Relaxed structures from a DFT study of Ga on Si's site at the Si core of the basal 90° Shockley partial in SiC (P63mc)

They can include metastable forms and reference structures, such as a clean host or a free molecule. Learned potentials proposed many of the starting structures, and made any amorphous part.

The defect in the dipole's cell (C448GaSi447, charge +1), relaxed in r2SCAN:
896
Lattice="19.5527 -20.1928 -1.5565 17.7566 20.1928 1.5522 0 0 12.3107" pbc="T T T"
Si 8.973 -2.385 -0.185
C 8.889 -5.501 -0.063
C 17.573 -17.964 -0.017
Si 19.368 -17.342 -0.011
C 19.453 -15.449 -0.012
Si 15.941 -14.79 -0.013
Si 21.243 -14.825 -0.012
C 15.971 -12.901 -0.012
C 21.282 -12.923 -0.013
Si 14.21 -12.265 -0.013
Si 19.512 -12.288 -0.012
Si 24.852 -12.315 -0.019
C 14.206 -10.394 -0.013
C 19.52 -10.396 -0.011
C 24.864 -10.403 -0.013
Si 12.43 -9.784 -0.015
Si 17.743 -9.764 -0.011
Si 23.083 -9.761 -0.011
Si 28.432 -9.767 -0.016
C 12.412 -7.912 -0.019
C 17.72 -7.871 -0.009
C 23.075 -7.849 -0.007
C 28.44 -7.836 -0.009
Si 8.882 -7.349 -0.036
Si 14.171 -7.279 -0.012
Si 19.489 -7.243 -0.007
Si 24.857 -7.209 -0.007
Si 30.231 -7.209 -0.017
C 14.13 -5.403 -0.007
C 19.437 -5.351 -0.004
C 24.829 -5.295 0
C 30.253 -5.287 -0.021
Si 10.643 -4.884 -0.019
Si 5.407 -4.811 -0.022
Si 15.874 -4.747 -0.004
Si 21.201 -4.712 -0.004
Si 32.073 -4.688 -0.013
Si 26.62 -4.638 0.024
C 10.652 -3.054 -0.008
C 5.488 -2.925 -0.019
C 15.775 -2.856 0.005
C 21.091 -2.814 -0.003
C 32.144 -2.776 -0.019
Si 13.988 -2.253 0.006
Si 3.787 -2.238 0.01
Si 19.268 -2.202 0.001
Si 24.686 -2.153 0.024
Si 30.352 -2.11 -0.032
C 13.787 -0.365 0.03
C 19.067 -0.315 0.005
C 24.391 -0.255 0.004
C 36.001 -0.302 -0.007
C 26.571 -2.704 0.075
C 4.051 -0.346 0.07
Si 5.93 0.243 0.122
Si 11.992 0.23 0.073
Ga 27.457 0.543 0.105
Si 9.406 0.205 1.202
C 8.07 -3.026 1.362
C 8.969 2.095 1.413
C 20.228 -17.98 1.53
C 22.118 -15.467 1.528
C 16.804 -15.431 1.525
Si 23.919 -14.854 1.521
Si 18.584 -14.808 1.526
C 13.327 -12.875 1.525
C 18.623 -12.912 1.526
C 23.953 -12.942 1.521
Si 16.858 -12.278 1.526
Si 22.178 -12.299 1.525
C 11.55 -10.405 1.525
C 16.86 -10.396 1.527
C 22.19 -10.398 1.527
C 27.539 -10.413 1.523
Si 9.773 -9.802 1.522
Si 15.085 -9.771 1.527
Si 20.408 -9.764 1.529
Si 25.759 -9.762 1.526
C 9.764 -7.939 1.51
C 15.063 -7.889 1.526
C 20.39 -7.863 1.531
C 25.76 -7.838 1.531
Si 11.529 -7.32 1.525
Si 16.824 -7.255 1.53
Si 22.166 -7.233 1.532
Si 27.547 -7.198 1.535
C 6.255 -5.455 1.515
C 11.508 -5.46 1.53
C 16.773 -5.369 1.534
C 22.118 -5.335 1.536
C 27.55 -5.275 1.546
Si 8.028 -4.875 1.457
Si 13.241 -4.784 1.531
Si 18.526 -4.728 1.535
Si 23.892 -4.691 1.537
Si 29.373 -4.656 1.531
C 2.884 -2.871 1.54
C 13.168 -2.894 1.544
C 18.415 -2.833 1.54
C 23.784 -2.788 1.541
C 29.426 -2.748 1.531
Si 6.371 -2.357 1.526
Si 11.395 -2.309 1.527
Si 16.61 -2.217 1.545
Si 21.944 -2.188 1.54
Si 33.104 -2.172 1.524
C 1.339 -0.317 1.549
C 21.717 -0.296 1.538
C 33.34 -0.277 1.498
Si 19.899 0.328 1.544
Si 35.152 0.338 1.522
Si 29.883 0.431 1.526
C 3.351 2.193 1.55
C 19.738 2.22 1.546
C 30.069 2.309 1.549
Si 5.181 2.795 1.544
Si 10.754 2.757 1.516
Si 16.157 2.822 1.549
Si 21.477 2.871 1.547
Si 31.857 2.905 1.538
C 5.248 4.695 1.535
C 10.689 4.659 1.532
C 16.071 4.712 1.544
C 21.404 4.749 1.547
C 31.92 4.788 1.539
Si 7.056 5.305 1.509
Si 12.47 5.315 1.541
Si 17.84 5.356 1.545
Si 23.153 5.402 1.549
Si 28.432 5.47 1.543
C 7.077 7.227 1.527
C 12.445 7.226 1.541
C 17.8 7.25 1.544
C 23.123 7.279 1.545
C 28.427 7.33 1.54
Si 10.655 7.851 1.538
Si 16.013 7.87 1.544
Si 21.344 7.888 1.544
Si 26.653 7.923 1.545
C 10.658 9.77 1.542
C 16.007 9.765 1.544
C 21.33 9.764 1.542
C 26.644 9.781 1.537
Si 14.229 10.402 1.544
Si 19.558 10.397 1.543
Si 24.867 10.387 1.539
C 14.249 12.31 1.546
C 19.571 12.287 1.544
C 24.865 12.253 1.534
Si 16.038 12.93 1.546
Si 21.346 12.9 1.541
C 16.091 14.825 1.548
C 21.387 14.781 1.542
Si 17.888 15.45 1.548
Si 27.617 -2.115 1.61
C 11.156 -0.42 1.594
C 16.397 -0.331 1.562
Si 3.149 0.302 1.566
Si 14.572 0.286 1.586
Si 24.939 0.526 1.55
C 14.387 2.178 1.552
C 24.964 2.334 1.56
Si 26.714 2.989 1.59
C 26.669 4.843 1.569
C 17.998 17.347 1.554
Si 16.249 17.995 1.55
C 6.744 -0.522 1.758
C 27.973 -0.259 1.791
C 8.276 -0.526 2.471
Si 8.807 -2.356 2.906
Si 8.882 -7.336 3.044
C 8.877 -5.477 3.02
Si 10.617 -4.828 3.05
C 30.767 -0.243 3
Si 32.538 0.368 3.041
Si 7.942 2.718 2.972
C 7.955 4.64 3.026
C 17.57 -17.964 3.061
Si 19.364 -17.341 3.066
C 19.451 -15.448 3.065
Si 15.951 -14.778 3.065
Si 21.241 -14.824 3.065
C 15.977 -12.895 3.066
C 21.281 -12.922 3.064
Si 14.21 -12.271 3.066
Si 19.511 -12.289 3.066
Si 24.854 -12.317 3.058
C 14.207 -10.4 3.066
C 19.519 -10.396 3.067
C 24.866 -10.404 3.064
Si 12.433 -9.789 3.063
Si 17.742 -9.766 3.067
Si 23.083 -9.763 3.067
Si 28.432 -9.766 3.064
C 12.418 -7.922 3.059
C 17.719 -7.873 3.069
C 23.074 -7.851 3.07
C 28.44 -7.835 3.073
Si 14.173 -7.28 3.063
Si 19.488 -7.244 3.071
Si 24.855 -7.212 3.071
Si 30.232 -7.209 3.074
C 14.133 -5.403 3.066
C 19.435 -5.353 3.074
C 24.825 -5.3 3.075
C 30.255 -5.287 3.081
Si 5.407 -4.817 3.064
Si 15.874 -4.745 3.073
Si 21.198 -4.715 3.075
Si 32.08 -4.696 3.072
Si 26.614 -4.641 3.08
C 5.493 -2.939 3.072
C 10.574 -2.934 3.058
C 15.772 -2.852 3.081
C 21.084 -2.818 3.077
C 32.164 -2.796 3.074
C 26.553 -2.711 3.087
Si 3.782 -2.248 3.08
Si 13.98 -2.246 3.088
Si 19.264 -2.202 3.079
Si 24.674 -2.162 3.067
Si 30.39 -2.116 3.065
C 13.703 -0.364 3.142
C 3.97 -0.35 3.109
C 19.056 -0.315 3.077
C 24.382 -0.269 3.068
C 35.992 -0.301 3.07
Si 5.764 0.24 3.146
Si 0.499 0.321 3.09
Si 17.249 0.312 3.089
Si 22.513 0.362 3.082
C 6.067 2.13 3.067
C 11.665 2.12 3.087
C 17.077 2.204 3.085
C 22.368 2.246 3.087
C 32.701 2.259 3.07
Si 2.486 2.829 3.091
Si 13.455 2.783 3.092
Si 18.829 2.845 3.083
Si 24.088 2.926 3.123
Si 34.482 2.873 3.072
Si 29.283 3.014 3.096
C 13.38 4.681 3.082
C 18.746 4.73 3.082
C 24.042 4.79 3.095
C 29.302 4.861 3.08
Si 9.759 5.277 3.066
Si 15.158 5.336 3.084
Si 20.502 5.376 3.084
Si 25.791 5.449 3.102
Si 31.074 5.446 3.079
C 9.759 7.206 3.075
C 15.124 7.239 3.083
C 20.466 7.262 3.082
C 25.772 7.313 3.087
Si 7.978 7.859 3.07
Si 13.333 7.86 3.082
Si 18.684 7.879 3.082
Si 23.996 7.907 3.083
Si 29.312 7.927 3.08
C 13.332 9.767 3.083
C 18.673 9.765 3.082
C 23.984 9.771 3.078
Si 11.552 10.417 3.081
Si 16.898 10.4 3.082
Si 22.211 10.392 3.08
C 11.566 12.343 3.084
C 16.917 12.298 3.083
C 22.216 12.271 3.08
Si 18.698 12.919 3.083
Si 23.989 12.871 3.073
Si 13.364 12.952 3.083
C 18.75 14.808 3.085
C 13.405 14.855 3.083
Si 20.536 15.428 3.084
Si 15.217 15.468 3.085
C 15.316 17.369 3.086
Si 18.907 17.979 3.093
Si 11.822 0.221 3.189
C 27.537 2.386 3.153
Si 27.848 0.577 3.482
Si 8.339 0.214 4.294
C 8.056 -3.005 4.496
Si 29.956 0.544 4.484
C 8.796 2.081 4.503
C 20.227 -17.979 4.604
Si 22.035 -17.36 4.609
C 22.118 -15.466 4.602
C 16.804 -15.433 4.603
Si 23.919 -14.852 4.596
Si 18.584 -14.809 4.605
C 13.323 -12.884 4.604
C 18.623 -12.913 4.605
C 23.952 -12.941 4.597
Si 16.858 -12.278 4.605
Si 22.178 -12.299 4.602
C 11.55 -10.405 4.601
C 16.86 -10.395 4.606
C 22.19 -10.398 4.605
C 27.538 -10.414 4.599
Si 9.774 -9.802 4.596
Si 15.085 -9.77 4.604
Si 20.408 -9.764 4.606
Si 25.76 -9.761 4.604
C 9.765 -7.941 4.583
C 15.062 -7.887 4.604
C 20.391 -7.862 4.609
C 25.759 -7.837 4.61
Si 11.528 -7.318 4.589
Si 16.823 -7.255 4.608
Si 22.167 -7.23 4.61
Si 27.543 -7.19 4.613
C 6.255 -5.46 4.597
C 11.507 -5.454 4.582
C 16.772 -5.369 4.612
C 22.122 -5.331 4.614
C 27.531 -5.254 4.625
Si 8.019 -4.865 4.556
Si 13.248 -4.795 4.605
Si 18.525 -4.727 4.614
Si 23.898 -4.685 4.616
Si 29.334 -4.612 4.608
C 2.887 -2.865 4.62
C 13.183 -2.915 4.616
C 18.414 -2.833 4.618
C 23.802 -2.78 4.616
C 29.325 -2.632 4.604
Si 11.415 -2.362 4.628
Si 6.374 -2.298 4.609
Si 16.612 -2.216 4.621
Si 21.945 -2.184 4.616
Si 33.119 -2.175 4.604
C 1.354 -0.317 4.638
C 16.41 -0.33 4.628
C 21.685 -0.3 4.603
C 33.343 -0.28 4.592
Si 14.597 0.288 4.643
Si 19.883 0.328 4.614
Si 35.15 0.339 4.609
Si 25.108 0.386 4.648
C 3.365 2.187 4.633
C 14.402 2.181 4.625
C 19.725 2.22 4.621
C 24.964 2.281 4.645
C 30.142 2.393 4.618
Si 10.684 2.684 4.6
Si 5.201 2.78 4.627
Si 16.164 2.825 4.624
Si 21.464 2.869 4.627
Si 31.893 2.942 4.615
C 10.656 4.618 4.611
C 5.255 4.685 4.615
C 16.076 4.714 4.622
C 21.398 4.75 4.622
C 26.664 4.84 4.646
C 31.94 4.812 4.615
Si 7.063 5.291 4.588
Si 12.454 5.295 4.618
Si 17.842 5.357 4.622
Si 23.144 5.416 4.626
Si 28.429 5.457 4.629
C 7.08 7.219 4.604
C 12.437 7.215 4.619
C 17.802 7.251 4.621
C 23.118 7.288 4.62
C 28.427 7.322 4.621
Si 10.653 7.852 4.615
Si 16.015 7.871 4.621
Si 21.341 7.891 4.621
Si 26.653 7.921 4.623
C 10.658 9.771 4.618
C 16.007 9.766 4.621
C 21.328 9.767 4.62
C 26.644 9.779 4.614
Si 14.229 10.404 4.62
Si 19.557 10.397 4.621
Si 24.868 10.388 4.616
C 14.249 12.312 4.621
C 19.57 12.287 4.622
C 24.866 12.257 4.611
Si 16.039 12.931 4.622
Si 21.345 12.899 4.619
C 16.091 14.826 4.623
C 21.386 14.78 4.621
Si 17.888 15.452 4.625
C 17.997 17.35 4.63
Si 16.246 17.995 4.626
Si 27.373 -2.075 4.673
C 6.592 -0.403 4.688
Si 3.176 0.297 4.665
Si 26.673 2.984 4.675
C 11.027 -0.533 4.838
C 26.871 -0.239 4.812
C 9.484 -0.553 5.513
Si 8.973 -2.385 5.971
C 17.577 -17.964 6.138
Si 19.37 -17.342 6.144
C 19.454 -15.449 6.143
Si 15.942 -14.791 6.141
Si 21.243 -14.825 6.143
C 15.971 -12.902 6.142
C 21.283 -12.923 6.142
Si 14.208 -12.269 6.141
Si 19.513 -12.288 6.143
Si 24.852 -12.315 6.136
C 14.205 -10.397 6.141
C 19.52 -10.396 6.144
C 24.864 -10.403 6.142
Si 12.43 -9.783 6.139
Si 17.743 -9.764 6.144
Si 23.083 -9.761 6.144
Si 28.433 -9.768 6.139
C 12.412 -7.911 6.136
C 17.72 -7.872 6.146
C 23.074 -7.849 6.148
C 28.442 -7.839 6.145
Si 8.882 -7.349 6.119
Si 14.171 -7.278 6.143
Si 19.488 -7.243 6.148
Si 24.856 -7.209 6.15
Si 30.233 -7.212 6.137
C 8.889 -5.501 6.092
C 14.13 -5.402 6.148
C 30.258 -5.292 6.131
Si 10.643 -4.884 6.137
Si 5.406 -4.811 6.134
Si 32.079 -4.692 6.141
C 10.653 -3.054 6.148
C 5.487 -2.925 6.136
C 32.158 -2.786 6.135
Si 30.374 -2.112 6.122
C 24.224 -0.269 6.131
C 36 -0.303 6.144
C 30.651 -0.219 6.069
Si 32.498 0.373 6.118
C 11.692 2.122 6.144
C 32.699 2.258 6.15
Si 7.953 2.721 6.091
C 7.958 4.643 6.126
Si 9.76 5.28 6.145
Si 7.978 7.858 6.146
C 19.435 -5.352 6.152
C 24.827 -5.295 6.157
Si 15.874 -4.746 6.152
Si 21.198 -4.712 6.153
Si 26.616 -4.632 6.185
C 15.777 -2.855 6.161
C 21.084 -2.815 6.155
C 26.559 -2.694 6.242
Si 13.99 -2.252 6.162
Si 3.786 -2.238 6.165
Si 19.264 -2.2 6.158
Si 24.64 -2.128 6.18
C 13.79 -0.365 6.187
C 4.051 -0.346 6.225
C 19.055 -0.313 6.163
Si 11.993 0.23 6.229
Si 0.493 0.323 6.164
Si 17.241 0.312 6.172
Si 22.483 0.35 6.15
C 6.098 2.139 6.183
C 17.072 2.204 6.166
C 22.348 2.245 6.158
C 27.516 2.356 6.219
Si 13.468 2.795 6.156
Si 18.826 2.842 6.165
Si 24.064 2.939 6.163
Si 34.483 2.87 6.154
Si 29.271 2.954 6.171
C 13.385 4.688 6.157
C 18.745 4.729 6.162
C 24.03 4.804 6.158
C 29.294 4.825 6.164
Si 15.162 5.338 6.159
Si 20.502 5.375 6.163
Si 31.066 5.431 6.156
Si 25.783 5.452 6.176
C 9.759 7.208 6.152
C 15.126 7.24 6.159
C 20.466 7.262 6.161
C 25.77 7.315 6.163
Si 13.335 7.858 6.156
Si 18.684 7.879 6.161
Si 23.994 7.907 6.161
Si 29.312 7.928 6.157
C 13.334 9.765 6.158
C 18.672 9.765 6.16
C 23.983 9.772 6.156
Si 11.555 10.412 6.158
Si 16.898 10.4 6.16
Si 22.21 10.392 6.158
C 11.573 12.331 6.161
C 16.917 12.298 6.161
C 22.216 12.271 6.157
Si 13.367 12.948 6.162
Si 18.698 12.919 6.161
Si 23.99 12.868 6.152
C 13.412 14.849 6.163
C 18.75 14.81 6.163
Si 20.537 15.431 6.162
Si 15.221 15.466 6.163
C 15.325 17.366 6.165
Si 18.908 17.98 6.173
Si 5.93 0.243 6.278
Si 27.166 0.541 6.524
Si 9.406 0.205 7.358
C 8.07 -3.026 7.518
Si 8.028 -4.875 7.612
Si 25.077 0.536 7.575
C 8.969 2.095 7.569
C 20.228 -17.98 7.687
C 22.118 -15.467 7.684
C 16.807 -15.43 7.679
Si 23.919 -14.854 7.677
Si 18.586 -14.807 7.68
C 13.327 -12.876 7.681
C 18.623 -12.911 7.681
C 23.953 -12.942 7.677
Si 16.858 -12.278 7.68
Si 22.178 -12.299 7.681
C 11.55 -10.403 7.679
C 16.86 -10.395 7.681
C 22.19 -10.397 7.683
C 27.539 -10.413 7.678
Si 9.773 -9.801 7.677
Si 15.085 -9.771 7.681
Si 20.408 -9.764 7.684
Si 25.76 -9.762 7.681
C 9.764 -7.938 7.665
C 15.063 -7.889 7.681
C 20.39 -7.864 7.687
C 25.761 -7.839 7.686
Si 11.529 -7.32 7.681
Si 16.824 -7.255 7.685
Si 22.165 -7.232 7.688
Si 27.549 -7.2 7.687
C 6.255 -5.454 7.67
C 11.509 -5.46 7.685
C 16.773 -5.369 7.69
C 22.116 -5.334 7.692
C 27.557 -5.282 7.696
Si 13.241 -4.784 7.686
Si 18.526 -4.727 7.692
Si 23.889 -4.686 7.694
Si 29.383 -4.665 7.684
C 2.884 -2.87 7.696
C 13.168 -2.894 7.699
C 18.416 -2.832 7.699
C 23.772 -2.789 7.7
C 29.453 -2.766 7.682
Si 6.37 -2.357 7.681
Si 11.396 -2.309 7.683
Si 16.612 -2.216 7.703
Si 21.937 -2.18 7.698
Si 33.113 -2.175 7.679
Si 27.662 -2.107 7.747
C 11.157 -0.42 7.749
C 1.337 -0.317 7.704
C 16.4 -0.33 7.723
C 21.687 -0.296 7.7
C 33.353 -0.28 7.653
Si 3.148 0.302 7.722
Si 14.574 0.286 7.744
Si 19.893 0.328 7.705
Si 35.157 0.338 7.677
Si 29.937 0.396 7.66
C 3.35 2.193 7.705
C 14.387 2.178 7.709
C 19.729 2.22 7.703
C 30.087 2.29 7.703
C 24.914 2.388 7.708
Si 5.181 2.795 7.699
Si 10.754 2.757 7.672
Si 16.157 2.822 7.706
Si 21.469 2.868 7.701
Si 31.863 2.899 7.692
Si 26.664 3.004 7.744
C 5.248 4.695 7.691
C 10.69 4.659 7.687
C 16.072 4.712 7.701
C 21.399 4.75 7.703
C 31.922 4.784 7.694
C 26.666 4.855 7.72
Si 7.056 5.305 7.664
Si 12.471 5.315 7.696
Si 17.841 5.356 7.701
Si 23.147 5.409 7.706
Si 28.428 5.468 7.697
C 7.077 7.227 7.682
C 12.445 7.225 7.697
C 17.801 7.25 7.7
C 23.12 7.285 7.701
C 28.427 7.33 7.694
Si 10.655 7.851 7.693
Si 16.014 7.87 7.699
Si 21.342 7.89 7.7
Si 26.652 7.926 7.698
C 10.659 9.769 7.696
C 16.007 9.765 7.699
C 21.328 9.766 7.698
C 26.644 9.783 7.691
Si 14.229 10.402 7.699
Si 19.557 10.398 7.699
Si 24.867 10.387 7.694
C 14.25 12.309 7.7
C 19.57 12.288 7.699
C 24.865 12.253 7.689
Si 16.039 12.93 7.7
Si 21.345 12.901 7.697
C 16.092 14.825 7.702
C 21.387 14.782 7.697
Si 17.888 15.45 7.703
C 17.998 17.347 7.708
Si 16.25 17.995 7.704
C 28.176 -0.247 7.847
C 6.743 -0.522 7.913
C 8.276 -0.526 8.627
Si 8.807 -2.356 9.061
Si 7.942 2.718 9.127
C 17.57 -17.963 9.219
Si 19.365 -17.341 9.223
C 19.451 -15.448 9.221
Si 15.953 -14.776 9.218
Si 21.241 -14.824 9.221
C 15.978 -12.893 9.22
C 21.281 -12.922 9.22
Si 14.212 -12.267 9.22
Si 19.511 -12.288 9.221
Si 24.854 -12.317 9.214
C 14.208 -10.397 9.22
C 19.52 -10.396 9.223
C 24.866 -10.404 9.22
Si 12.433 -9.788 9.218
Si 17.742 -9.765 9.222
Si 23.083 -9.762 9.222
Si 28.433 -9.767 9.219
C 12.418 -7.921 9.214
C 17.72 -7.872 9.224
C 23.074 -7.851 9.225
C 28.441 -7.838 9.228
Si 8.882 -7.336 9.2
Si 14.173 -7.28 9.219
Si 19.488 -7.243 9.226
Si 24.856 -7.21 9.225
Si 30.234 -7.212 9.229
C 8.877 -5.477 9.175
C 14.133 -5.403 9.221
C 19.436 -5.352 9.23
C 24.828 -5.299 9.227
C 30.26 -5.294 9.236
Si 5.407 -4.816 9.22
Si 10.617 -4.828 9.205
Si 15.874 -4.745 9.229
Si 21.2 -4.712 9.232
Si 32.085 -4.699 9.227
Si 26.618 -4.643 9.219
C 5.493 -2.939 9.228
C 10.574 -2.934 9.213
C 15.772 -2.852 9.238
C 21.087 -2.815 9.24
C 32.176 -2.802 9.23
C 26.567 -2.722 9.207
Si 3.781 -2.248 9.235
Si 13.98 -2.246 9.244
Si 19.268 -2.201 9.24
Si 24.685 -2.129 9.202
Si 30.407 -2.118 9.22
C 19.065 -0.315 9.246
C 35.991 -0.301 9.23
C 24.39 -0.242 9.162
C 30.808 -0.248 9.166
Si 0.499 0.321 9.248
Si 22.559 0.36 9.208
Si 32.559 0.365 9.204
C 6.067 2.13 9.222
C 11.665 2.12 9.243
C 17.078 2.204 9.244
C 22.361 2.246 9.241
C 32.71 2.258 9.226
Si 2.486 2.829 9.247
Si 13.456 2.783 9.248
Si 18.831 2.844 9.241
Si 34.487 2.873 9.228
Si 29.283 3.01 9.233
C 7.955 4.64 9.182
C 13.38 4.681 9.238
C 18.747 4.729 9.241
C 29.303 4.859 9.23
Si 9.759 5.277 9.221
Si 15.159 5.335 9.24
Si 20.504 5.375 9.241
Si 31.074 5.445 9.231
Si 25.783 5.463 9.25
C 9.759 7.206 9.231
C 15.124 7.238 9.238
C 20.466 7.262 9.239
C 25.77 7.323 9.239
Si 7.978 7.858 9.225
Si 13.334 7.859 9.238
Si 18.684 7.879 9.238
Si 23.994 7.91 9.239
Si 29.313 7.929 9.232
C 13.333 9.766 9.238
C 18.673 9.765 9.237
C 23.982 9.773 9.234
Si 11.553 10.415 9.236
Si 16.898 10.4 9.238
Si 22.21 10.394 9.236
C 11.567 12.34 9.239
C 16.917 12.298 9.239
C 22.215 12.272 9.235
Si 13.365 12.949 9.238
Si 18.698 12.919 9.239
Si 23.989 12.871 9.228
C 18.75 14.809 9.241
C 13.408 14.851 9.238
Si 20.536 15.428 9.239
Si 15.219 15.467 9.241
C 15.322 17.366 9.241
Si 18.906 17.979 9.249
C 13.703 -0.364 9.299
C 3.969 -0.35 9.264
Si 5.764 0.24 9.301
Si 11.822 0.221 9.345
Si 17.255 0.312 9.252
C 27.532 2.382 9.279
Si 24.075 2.937 9.252
C 24.035 4.805 9.254
Si 27.869 0.563 9.516
Si 8.338 0.214 10.449
Si 29.965 0.559 10.616
C 9.765 -7.941 10.738
Si 11.528 -7.318 10.744
C 11.507 -5.455 10.738
Si 8.019 -4.865 10.711
C 8.056 -3.005 10.651
C 29.328 -2.638 10.75
Si 25.153 0.394 10.722
C 8.796 2.081 10.658
Si 7.063 5.291 10.743
C 20.226 -17.979 10.761
Si 22.035 -17.36 10.765
C 22.117 -15.466 10.758
C 16.803 -15.432 10.759
Si 23.918 -14.852 10.752
Si 18.584 -14.808 10.761
C 13.329 -12.874 10.759
C 18.622 -12.912 10.76
C 23.952 -12.941 10.752
Si 16.858 -12.278 10.761
Si 22.178 -12.299 10.758
C 11.551 -10.403 10.757
C 16.86 -10.395 10.762
C 22.19 -10.397 10.761
C 27.538 -10.414 10.755
Si 9.774 -9.802 10.752
Si 15.085 -9.769 10.759
Si 20.409 -9.763 10.762
Si 25.76 -9.761 10.759
C 15.062 -7.887 10.76
C 20.393 -7.861 10.764
C 25.759 -7.837 10.764
Si 16.824 -7.255 10.763
Si 22.17 -7.228 10.765
Si 27.543 -7.19 10.766
C 6.255 -5.46 10.752
C 16.772 -5.369 10.767
C 22.128 -5.327 10.769
C 27.532 -5.256 10.774
Si 13.247 -4.795 10.76
Si 18.526 -4.728 10.769
Si 23.906 -4.678 10.767
Si 29.336 -4.615 10.759
C 2.887 -2.865 10.776
C 13.182 -2.916 10.771
C 18.414 -2.834 10.775
C 23.824 -2.764 10.77
Si 11.414 -2.362 10.783
Si 6.374 -2.298 10.764
Si 16.612 -2.217 10.777
Si 21.964 -2.184 10.771
Si 33.118 -2.173 10.762
Si 27.377 -2.102 10.788
C 6.592 -0.403 10.843
C 1.354 -0.317 10.795
C 16.411 -0.331 10.786
C 21.747 -0.296 10.766
C 26.864 -0.3 10.772
C 33.343 -0.279 10.764
Si 3.176 0.297 10.821
Si 14.598 0.288 10.8
Si 19.912 0.33 10.777
Si 35.151 0.34 10.772
C 3.365 2.188 10.789
C 14.403 2.181 10.782
C 19.735 2.219 10.782
C 24.979 2.286 10.776
C 30.145 2.405 10.764
Si 10.684 2.684 10.755
Si 5.201 2.78 10.783
Si 16.165 2.825 10.78
Si 21.473 2.867 10.776
Si 31.897 2.947 10.763
Si 26.683 3.009 10.8
C 10.656 4.619 10.766
C 5.255 4.685 10.771
C 16.076 4.714 10.778
C 21.402 4.749 10.781
C 31.944 4.817 10.769
C 26.665 4.859 10.783
Si 12.453 5.295 10.773
Si 17.843 5.357 10.778
Si 23.148 5.415 10.784
Si 28.432 5.467 10.775
C 7.08 7.219 10.76
C 12.437 7.215 10.774
C 17.802 7.251 10.777
C 23.12 7.288 10.781
C 28.429 7.329 10.773
Si 10.653 7.852 10.77
Si 16.015 7.871 10.776
Si 21.342 7.891 10.778
Si 26.653 7.923 10.777
C 10.658 9.77 10.774
C 16.007 9.766 10.776
C 21.328 9.767 10.775
C 26.643 9.78 10.769
Si 14.229 10.404 10.776
Si 19.557 10.397 10.776
Si 24.868 10.389 10.771
C 14.249 12.312 10.778
C 19.57 12.287 10.777
C 24.866 12.258 10.766
Si 16.039 12.931 10.778
Si 21.345 12.9 10.775
C 16.091 14.826 10.78
C 21.386 14.78 10.776
Si 17.888 15.452 10.781
C 17.997 17.35 10.787
Si 16.247 17.995 10.784
C 11.026 -0.533 10.993
C 9.483 -0.553 11.669
C 30.593 -0.208 12.241
Si 7.953 2.721 12.246
Si 0.494 0.323 12.321
Si 17.245 0.311 12.326
Si 22.53 0.368 12.313
Si 32.481 0.38 12.281
C 6.098 2.139 12.339
C 11.692 2.122 12.299
C 17.076 2.204 12.322
C 22.374 2.248 12.319
C 32.69 2.263 12.306
C 27.537 2.461 12.339
Si 13.467 2.795 12.311
Si 18.831 2.842 12.319
Si 24.096 2.925 12.296
Si 34.479 2.871 12.31
Si 29.288 3 12.311
C 7.958 4.643 12.281
C 13.384 4.688 12.313
C 18.746 4.728 12.318
C 24.045 4.789 12.32
C 29.309 4.856 12.314
Si 9.76 5.281 12.301
Si 15.161 5.339 12.314
Si 20.504 5.374 12.318
Si 25.794 5.449 12.328
Si 31.076 5.447 12.309
C 9.759 7.208 12.308
C 15.125 7.24 12.314
C 20.466 7.261 12.317
C 25.773 7.313 12.319
Si 7.978 7.858 12.302
Si 13.335 7.859 12.312
Si 18.684 7.879 12.316
Si 23.997 7.907 12.317
Si 29.314 7.93 12.312
C 13.334 9.765 12.313
C 18.673 9.765 12.316
C 23.984 9.771 12.312
Si 11.555 10.412 12.314
Si 16.898 10.4 12.316
Si 22.211 10.392 12.313
C 11.572 12.331 12.318
C 16.917 12.298 12.317
C 22.216 12.27 12.312
Si 13.367 12.948 12.319
Si 18.698 12.919 12.316
Si 23.99 12.868 12.307
C 13.412 14.85 12.322
C 18.75 14.81 12.318
Si 20.537 15.431 12.318
Si 15.22 15.467 12.32
C 15.324 17.366 12.323
Si 18.908 17.98 12.329
